Relaxed surfaces of TaSBr (Imm2)

Miller indices refer to the conventional cell with roughly a = 7.1 Å, b = 7.4 Å, c = 10.1 Å. A slab's termination, or an adsorbate's site, needn't be the most stable one. Unless it was free, the lattice is the bulk crystal's, which may come from another functional.

A (001) slab (8 Br, 8 S and 8 Ta atoms), relaxed in r2SCAN with the first 12 atoms held:
24
Lattice="7.1591 0 0 0 7.4648 0 0 0 22.7482" pbc="T T F"
Br 3.58 1.642 6.154
S 0 1.943 6.167
S 0 5.522 6.167
Br 3.58 5.823 6.154
Ta 1.397 0 6.643
Ta 5.762 0 6.643
Ta 0 1.602 8.538
Ta 0 5.863 8.538
Br 1.766 3.732 8.846
Br 5.393 3.732 8.846
S 1.726 0 8.978
S 5.433 0 8.978
S 3.58 1.763 11.199
S 3.58 5.702 11.199
Br 0 1.989 11.375
Br 0 5.475 11.375
Ta 2.209 3.732 11.629
Ta 4.95 3.732 11.629
Ta 3.58 2.086 13.5
Ta 3.58 5.379 13.5
Br 1.907 0 14.066
Br 5.252 0 14.066
S 1.903 3.732 14.065
S 5.256 3.732 14.065

A (001) slab (8 Br, 8 S and 8 Ta atoms), relaxed in r2SCAN with the first 12 atoms held:
24
Lattice="7.1591 0 0 0 7.4648 0 0 0 22.7482" pbc="T T F"
Br 1.904 0 6.128
Br 5.255 0 6.128
S 1.897 3.732 6.146
S 5.262 3.732 6.146
Ta 3.58 2.088 6.688
Ta 3.58 5.377 6.688
Ta 2.222 3.732 8.585
Ta 4.937 3.732 8.585
Br 0 1.998 8.886
Br 0 5.467 8.886
S 3.58 1.751 8.978
S 3.58 5.714 8.978
S 1.721 0 11.216
S 5.438 0 11.216
Br 1.777 3.732 11.399
Br 5.382 3.732 11.399
Ta 0 1.61 11.692
Ta 0 5.854 11.692
Ta 1.398 0 13.565
Ta 5.761 0 13.565
Br 3.58 1.642 14.055
S 0 1.937 14.062
S 0 5.528 14.062
Br 3.58 5.823 14.055

A (001) slab with CO added as an adsorbate (8 Br, 1 C, 1 O, 8 S and 8 Ta atoms), relaxed in r2SCAN with the first 12 atoms held:
26
Lattice="7.1591 0 0 0 7.4648 0 0 0 22.7482" pbc="T T F"
Br 1.904 0 6.128
Br 5.255 0 6.128
S 1.897 3.732 6.146
S 5.262 3.732 6.146
Ta 3.58 2.088 6.688
Ta 3.58 5.377 6.688
Ta 2.222 3.732 8.585
Ta 4.937 3.732 8.585
Br 0 1.998 8.886
Br 0 5.467 8.886
S 3.58 1.751 8.978
S 3.58 5.714 8.978
S 1.716 0.001 11.213
S 5.426 7.463 11.269
Br 1.777 3.731 11.377
Br 5.387 3.73 11.404
Ta 7.157 1.599 11.701
Ta 0.001 5.863 11.708
Ta 1.448 7.453 13.571
Ta 5.805 7.458 13.699
Br 3.574 1.647 14.043
S 0.076 1.982 14.023
S 0.075 5.467 14.031
Br 3.573 5.804 14.046
C 5.931 7.454 15.843
O 6.05 7.448 16.974

A (001) slab with CO added as an adsorbate (8 Br, 1 C, 1 O, 8 S and 8 Ta atoms), relaxed in r2SCAN with the first 12 atoms held:
26
Lattice="7.1591 0 0 0 7.4648 0 0 0 22.7482" pbc="T T F"
Br 3.58 1.642 6.154
S 0 1.943 6.167
S 0 5.522 6.167
Br 3.58 5.823 6.154
Ta 1.397 0 6.643
Ta 5.762 0 6.643
Ta 0 1.602 8.538
Ta 0 5.863 8.538
Br 1.766 3.732 8.846
Br 5.393 3.732 8.846
S 1.726 0 8.978
S 5.433 0 8.978
S 3.579 1.766 11.165
Br 0 1.983 11.341
S 3.58 5.691 11.272
Br 0 5.463 11.392
Ta 2.211 3.734 11.638
Ta 4.948 3.734 11.638
Ta 3.58 1.942 13.467
Ta 3.581 5.242 13.65
S 1.864 3.544 14.031
S 5.297 3.544 14.03
Br 1.88 7.437 14.007
Br 5.281 7.437 14.005
C 3.581 5.228 15.786
O 3.583 5.171 16.924

A (001) slab with CO added as an adsorbate (8 Br, 1 C, 1 O, 8 S and 8 Ta atoms), relaxed in r2SCAN with the first 12 atoms held:
26
Lattice="7.1591 0 0 0 7.4648 0 0 0 22.7482" pbc="T T F"
Br 1.904 0 6.128
Br 5.255 0 6.128
S 1.897 3.732 6.146
S 5.262 3.732 6.146
Ta 3.58 2.088 6.688
Ta 3.58 5.377 6.688
Ta 2.222 3.732 8.585
Ta 4.937 3.732 8.585
Br 0 1.998 8.886
Br 0 5.467 8.886
S 3.58 1.751 8.978
S 3.58 5.714 8.978
Br 1.743 3.71 11.348
S 5.321 7.44 11.333
S 1.833 0.04 11.417
Br 5.395 3.693 11.371
Ta 7.115 1.456 11.576
Ta 7.153 5.931 11.764
Ta 1.429 7.176 13.819
Ta 5.78 7.236 13.83
S 0.076 1.812 13.873
S 0.062 5.176 14.027
Br 3.604 5.577 14.2
Br 3.61 1.421 14.272
C 6.939 7.235 15.523
O 0.842 7.28 16.083

A (001) slab with CO added as an adsorbate (8 Br, 1 C, 1 O, 8 S and 8 Ta atoms), relaxed in r2SCAN with the first 12 atoms held:
26
Lattice="7.1591 0 0 0 7.4648 0 0 0 22.7482" pbc="T T F"
Br 1.904 0 6.128
Br 5.255 0 6.128
S 1.897 3.732 6.146
S 5.262 3.732 6.146
Ta 3.58 2.088 6.688
Ta 3.58 5.377 6.688
Ta 2.222 3.732 8.585
Ta 4.937 3.732 8.585
Br 0 1.998 8.886
Br 0 5.467 8.886
S 3.58 1.751 8.978
S 3.58 5.714 8.978
S 1.72 0 11.193
S 5.436 0 11.269
Br 1.783 3.732 11.384
Br 5.392 3.732 11.404
Ta 0.007 1.607 11.698
Ta 0.007 5.858 11.697
Ta 1.447 0.001 13.546
Ta 5.82 0.001 13.638
Br 3.595 1.655 14.022
S 0.068 5.508 14.05
Br 3.595 5.81 14.02
S 0.068 1.958 14.051
O 5.661 7.463 16.027
C 5.526 7.459 17.151
